Relaxed structures: Fm-3m BaTe(100) on F-43m LiAlSi(110)

6 cells of BaTe(100) on 6 of LiAlSi(110), with [011] along [1-1-1]; the film is strained by +3.1% and −2.8% in the plane and +0.2% along its normal. The learned potential PET-MAD placed the film on the substrate, for up to three pairs of terminations. DFT then relaxed up to 6 Å on each side of the interface, with the rest of the substrate held and the rest of the film rigid, and the same atoms of each slab alone.

The interface (66 Al, 36 Ba, 66 Li, 66 Si and 36 Te atoms), relaxed in r2SCAN+rVV10:
270
Lattice="8.3562 5.9088 0 -8.3562 11.8175 0 0 0 56" pbc="T T F"
Li 0.003 0.161 7.04
Li -4.176 6.07 7.04
Li 0.002 6.07 7.04
Li 4.181 6.07 7.04
Li -4.176 11.979 7.04
Li 0.003 11.979 7.04
Si -2.087 4.47 7.291
Si 2.091 4.47 7.291
Si 6.269 4.47 7.291
Si -6.266 10.379 7.291
Si -2.087 10.379 7.291
Si 2.091 10.379 7.291
Al 0.001 3.345 7.828
Al 4.179 3.345 7.828
Al -4.177 9.253 7.828
Al 0.001 9.253 7.828
Al 4.179 9.253 7.828
Al 0.001 15.162 7.828
Si 0.004 1.431 9.427
Al -2.085 5.857 9.396
Al 2.093 5.857 9.396
Al 6.271 5.857 9.396
Si -4.174 7.339 9.427
Si 0.004 7.339 9.427
Si 4.182 7.339 9.427
Al -6.263 11.766 9.396
Al -2.085 11.766 9.396
Al 2.093 11.766 9.396
Si -4.174 13.248 9.427
Si 0.004 13.248 9.427
Li 2.09 2.922 9.493
Li -2.088 8.831 9.493
Li 2.09 8.831 9.493
Li 6.268 8.831 9.493
Li -2.088 14.739 9.493
Li 2.09 14.739 9.493
Li 0.001 0.005 11.53
Al 0.002 2.965 11.519
Al 4.18 2.965 11.519
Si -2.087 4.444 11.544
Si 2.091 4.444 11.544
Si 6.269 4.444 11.544
Li -4.177 5.914 11.53
Li 0.001 5.914 11.53
Li 4.179 5.914 11.53
Al -4.176 8.874 11.519
Al 0.002 8.874 11.519
Al 4.18 8.874 11.519
Si -6.265 10.353 11.544
Si -2.087 10.353 11.544
Si 2.091 10.353 11.544
Li -4.177 11.823 11.53
Li 0.001 11.823 11.53
Al 0.002 14.783 11.519
Si 0 1.477 13.605
Li -2.089 2.954 13.605
Li 2.089 2.954 13.605
Al -2.089 5.909 13.605
Al 2.089 5.909 13.605
Al 6.267 5.909 13.605
Si -4.178 7.386 13.605
Si 0 7.386 13.605
Si 4.178 7.386 13.605
Li -6.267 8.863 13.605
Li -2.089 8.863 13.605
Li 2.089 8.863 13.605
Al -6.267 11.818 13.605
Al -2.089 11.818 13.605
Al 2.089 11.818 13.605
Si -4.178 13.295 13.605
Si 0 13.295 13.605
Li -2.089 14.772 13.605
Li 0 0 15.694
Al 0 2.954 15.694
Al 4.178 2.954 15.694
Si -2.089 4.432 15.694
Si 2.089 4.432 15.694
Si 6.267 4.432 15.694
Li -4.178 5.909 15.694
Li 0 5.909 15.694
Li 4.178 5.909 15.694
Al -4.178 8.863 15.694
Al 0 8.863 15.694
Al 4.178 8.863 15.694
Si -6.267 10.34 15.694
Si -2.089 10.34 15.694
Si 2.089 10.34 15.694
Li -4.178 11.818 15.694
Li 0 11.818 15.694
Al 0 14.772 15.694
Si 0 1.477 17.783
Li -2.089 2.954 17.783
Li 2.089 2.954 17.783
Al -2.089 5.909 17.783
Al 2.089 5.909 17.783
Al 6.267 5.909 17.783
Si -4.178 7.386 17.783
Si 0 7.386 17.783
Si 4.178 7.386 17.783
Li -6.267 8.863 17.783
Li -2.089 8.863 17.783
Li 2.089 8.863 17.783
Al -6.267 11.818 17.783
Al -2.089 11.818 17.783
Al 2.089 11.818 17.783
Si -4.178 13.295 17.783
Si 0 13.295 17.783
Li -2.089 14.772 17.783
Li 0 0 19.872
Al 0 2.954 19.872
Al 4.178 2.954 19.872
Si -2.089 4.432 19.872
Si 2.089 4.432 19.872
Si 6.267 4.432 19.872
Li -4.178 5.909 19.872
Li 0 5.909 19.872
Li 4.178 5.909 19.872
Al -4.178 8.863 19.872
Al 0 8.863 19.872
Al 4.178 8.863 19.872
Si -6.267 10.34 19.872
Si -2.089 10.34 19.872
Si 2.089 10.34 19.872
Li -4.178 11.818 19.872
Li 0 11.818 19.872
Al 0 14.772 19.872
Si 0 1.477 21.961
Li -2.089 2.954 21.961
Li 2.089 2.954 21.961
Al -2.089 5.909 21.961
Al 2.089 5.909 21.961
Al 6.267 5.909 21.961
Si -4.178 7.386 21.961
Si 0 7.386 21.961
Si 4.178 7.386 21.961
Li -6.267 8.863 21.961
Li -2.089 8.863 21.961
Li 2.089 8.863 21.961
Al -6.267 11.818 21.961
Al -2.089 11.818 21.961
Al 2.089 11.818 21.961
Si -4.178 13.295 21.961
Si 0 13.295 21.961
Li -2.089 14.772 21.961
Si -2.102 4.438 24.033
Si 2.084 4.425 24.008
Li -0.013 5.899 24.044
Li 4.177 5.876 24.005
Al 4.159 8.896 24.02
Si -2.089 10.354 24.048
Si 2.075 10.355 24.049
Al -4.162 14.779 24.05
Si -2.072 16.246 24.021
Al -0.012 2.95 24.058
Li -4.191 5.937 24.081
Al -4.179 8.86 24.08
Al -0.016 8.863 24.064
Si -6.254 10.344 24.054
Li -8.333 11.82 24.062
Li -4.177 11.822 24.053
Li -0.003 11.842 24.084
Al 0.027 14.777 24.066
Li 2.1 2.886 26.017
Li 6.26 8.793 26.026
Al 2.064 5.85 26.1
Al 6.252 5.85 26.112
Si 4.15 7.332 26.088
Li -2.036 8.829 26.102
Li 1.991 8.815 26.078
Li -2.034 14.768 26.126
Si 0.01 1.387 26.218
Al -2.098 5.851 26.167
Si -4.176 7.321 26.244
Si -0.019 7.288 26.188
Al -6.216 11.79 26.193
Al -2.075 11.81 26.172
Al 2.089 11.778 26.196
Si -4.158 13.255 26.16
Si 0.023 13.332 26.219
Li 2.052 14.809 26.193
Al 0.04 3.341 27.709
Al -4.16 9.309 27.736
Al 4.158 3.303 27.751
Al 4.122 9.128 27.778
Al -0.062 8.941 28.11
Li 0.021 11.82 28.119
Si -2.111 4.367 28.242
Si 6.238 4.503 28.23
Li 4.123 5.967 28.244
Al 0.065 15.115 28.247
Si 2.087 4.52 28.258
Si 2.015 10.261 28.273
Si -2.041 10.38 28.251
Si -6.19 10.514 28.341
Li -0.082 6.08 28.592
Li 6.61 7.154 28.745
Li -3.985 11.995 28.853
Li 4.07 11.673 28.964
Te -0.657 7.85 30.819
Te 0.473 14.669 31.142
Ba -4.289 8.708 31.315
Ba -7 12.419 31.297
Ba 2.734 7.518 31.392
Ba -0.055 11.285 31.362
Ba -2.918 15.462 31.444
Te 6.199 7.068 31.482
Ba -1.463 4.505 31.575
Te 3.528 11.164 31.649
Te -3.559 12.087 31.593
Te 1.979 4.032 31.72
Te 2.696 7.513 34.891
Ba -0.765 7.966 34.946
Te -4.226 8.525 34.855
Te -0.086 11.378 34.886
Te -7.063 12.345 34.886
Ba 0.615 14.838 34.864
Ba 2.033 4.016 35.026
Te -1.459 4.562 35.023
Ba 6.201 7.007 34.963
Ba 3.416 10.966 34.987
Ba -3.569 11.96 34.973
Te -2.817 15.398 34.966
Te 2.019 4.044 38.449
Ba -1.463 4.537 38.449
Te 6.197 6.999 38.449
Ba 2.715 7.491 38.449
Te -0.767 7.983 38.449
Ba -4.248 8.476 38.449
Te 3.411 10.938 38.449
Ba -0.07 11.43 38.449
Te -3.552 11.923 38.449
Ba -7.034 12.415 38.449
Te 0.626 14.877 38.449
Ba -2.856 15.369 38.449
Ba 2.019 4.044 41.967
Te -1.463 4.537 41.967
Ba 6.197 6.999 41.967
Te 2.715 7.491 41.967
Ba -0.767 7.983 41.967
Te -4.248 8.476 41.967
Ba 3.411 10.938 41.967
Te -0.07 11.43 41.967
Ba -3.552 11.923 41.967
Te -7.034 12.415 41.967
Ba 0.626 14.877 41.967
Te -2.856 15.369 41.967
Te 2.022 4.046 45.465
Ba -1.459 4.539 45.487
Te 6.2 7.001 45.465
Ba 2.719 7.493 45.487
Te -0.763 7.986 45.465
Ba -4.244 8.478 45.487
Te 3.415 10.94 45.465
Ba -0.066 11.432 45.487
Te -3.549 11.925 45.465
Ba -7.029 12.417 45.487
Te 0.629 14.879 45.465
Ba -2.851 15.372 45.487
Ba 2.023 4.044 48.882
Ba 6.201 6.999 48.882
Ba -0.762 7.984 48.882
Ba 3.416 10.938 48.882
Ba -3.548 11.923 48.882
Ba 0.63 14.877 48.882
Te -1.457 4.539 48.965
Te 2.721 7.493 48.965
Te -4.242 8.478 48.965
Te -0.064 11.432 48.965
Te -7.028 12.417 48.965
Te -2.849 15.371 48.965

The strained slab of Fm-3m BaTe(100) alone (36 Ba and 36 Te atoms), relaxed in r2SCAN+rVV10:
72
Lattice="8.3562 5.9088 0 -8.3562 11.8175 0 0 0 30.72" pbc="T T F"
Te 2.026 4.016 6.602
Te 6.205 6.97 6.602
Te -0.759 7.955 6.602
Te 3.418 10.909 6.603
Te -3.545 11.894 6.603
Te 0.633 14.849 6.602
Ba -1.458 4.506 6.684
Ba 2.719 7.459 6.686
Ba -4.243 8.446 6.687
Ba -0.065 11.399 6.686
Ba -7.03 12.383 6.687
Ba -2.85 15.339 6.686
Ba 2.02 4.015 10.079
Te -1.461 4.51 10.103
Ba 6.2 6.971 10.081
Te 2.718 7.463 10.104
Ba -0.766 7.957 10.082
Te -4.245 8.447 10.105
Ba 3.416 10.905 10.079
Te -0.065 11.402 10.104
Ba -3.548 11.894 10.081
Te -7.031 12.386 10.104
Ba 0.627 14.847 10.081
Te -2.853 15.341 10.104
Te 2.019 4.015 13.603
Ba -1.463 4.507 13.603
Te 6.197 6.969 13.603
Ba 2.715 7.462 13.603
Te -0.767 7.954 13.603
Ba -4.248 8.447 13.603
Te 3.412 10.909 13.603
Ba -0.07 11.401 13.603
Te -3.552 11.893 13.603
Ba -7.034 12.386 13.603
Te 0.626 14.848 13.603
Ba -2.856 15.34 13.603
Ba 2.019 4.015 17.121
Te -1.463 4.507 17.121
Ba 6.197 6.969 17.121
Te 2.715 7.462 17.121
Ba -0.767 7.954 17.121
Te -4.248 8.447 17.121
Ba 3.412 10.909 17.121
Te -0.07 11.401 17.121
Ba -3.552 11.893 17.121
Te -7.034 12.386 17.121
Ba 0.626 14.848 17.121
Te -2.856 15.34 17.121
Te 2.022 4.017 20.619
Ba -1.459 4.51 20.641
Te 6.2 6.971 20.619
Ba 2.719 7.464 20.641
Te -0.763 7.956 20.619
Ba -4.244 8.449 20.641
Te 3.415 10.911 20.619
Ba -0.066 11.403 20.641
Te -3.549 11.895 20.619
Ba -7.029 12.388 20.641
Te 0.63 14.85 20.619
Ba -2.851 15.342 20.641
Ba 2.023 4.015 24.036
Ba 6.201 6.969 24.036
Ba -0.762 7.954 24.036
Ba 3.416 10.909 24.036
Ba -3.548 11.893 24.036
Ba 0.631 14.848 24.036
Te -1.457 4.509 24.118
Te 2.721 7.464 24.118
Te -4.242 8.448 24.118
Te -0.064 11.403 24.118
Te -7.027 12.388 24.118
Te -2.849 15.342 24.118
